Relaxed point defects in Mo5C2 (C2/c)

Each is one defect in a periodic cell, named by the atoms that it adds and removes. Nearby atoms may have rearranged, and its site needn't be the most stable one. Unless it was free, the lattice is the bulk crystal's, which may come from another functional.

One interstitial Ne atom (C20Mo50Ne), relaxed in r2SCAN with the lattice free:
71
Lattice="-7.9363 2.552 5.4656 6.5656 7.7809 -0.0213 -5.0868 7.7317 -5.4204" pbc="T T T"
Mo 0.041 13.348 -5.158
C -0.797 11.58 -4.328
Mo -5.4 8.063 -4.121
C -3.574 8.991 -3.8
Mo -1.595 15.012 -3.552
Mo -1.659 9.826 -3.519
Mo -4.442 10.805 -3.077
Mo 1.75 13.29 -3.003
Ne -2.53 6.443 -2.717
Mo -0.245 7.389 -2.451
Mo -7.11 9.827 -2.377
Mo -0.591 12.444 -2.425
Mo 3.167 10.853 -1.935
Mo -3.411 13.394 -1.864
Mo -3.622 8.422 -1.716
C -1.484 3.906 -1.632
C -1.49 8.936 -1.628
C -7.988 11.587 -1.59
C -1.495 14.184 -1.619
Mo 0.398 9.989 -1.366
Mo 0.342 4.834 -1.311
Mo -6.197 7.314 -1.283
Mo -6.125 12.516 -1.338
C -4.22 16.735 -1.189
C -4.282 6.444 -1.096
C 2.304 9.098 -1.126
C -4.234 11.617 -1.126
Mo -8.855 8.181 -0.817
Mo 4.217 8.249 -0.84
Mo -2.324 10.771 -0.809
Mo -8.86 13.352 -0.804
Mo -2.408 5.47 -0.564
Mo -5.153 4.685 -0.273
Mo 1.466 7.33 -0.295
Mo -5.105 9.884 -0.314
Mo -5.103 15.035 -0.294
Mo -1.356 3.018 0.334
Mo -1.325 8.194 0.307
Mo -7.84 10.765 0.307
Mo -1.323 13.346 0.326
Mo -10.584 9.98 0.598
Mo 2.378 4.698 0.808
Mo 2.431 9.878 0.816
Mo -4.105 12.459 0.822
Mo -4.139 7.268 0.851
C -2.209 1.262 1.123
C -8.712 9.005 1.13
C -2.194 11.613 1.139
C -2.209 6.496 1.203
Mo -6.797 8.135 1.317
Mo -0.315 5.561 1.352
Mo -0.304 10.714 1.35
Mo -6.827 13.241 1.378
C -5.006 3.862 1.623
C 1.559 6.473 1.614
C -4.933 9.046 1.631
C -4.939 14.295 1.641
Mo -9.371 7.024 1.749
Mo -3.092 4.692 1.913
Mo -3.018 9.836 1.876
Mo 0.665 8.232 2.336
Mo -5.884 5.622 2.411
Mo -5.838 10.786 2.438
Mo -2.006 7.266 3.097
Mo -1.986 12.425 3.09
Mo -4.816 3.025 3.542
Mo -4.833 8.219 3.565
C -2.901 9.025 3.819
Mo -1.027 9.937 4.081
C -5.698 6.456 4.331
Mo -6.551 4.7 5.12
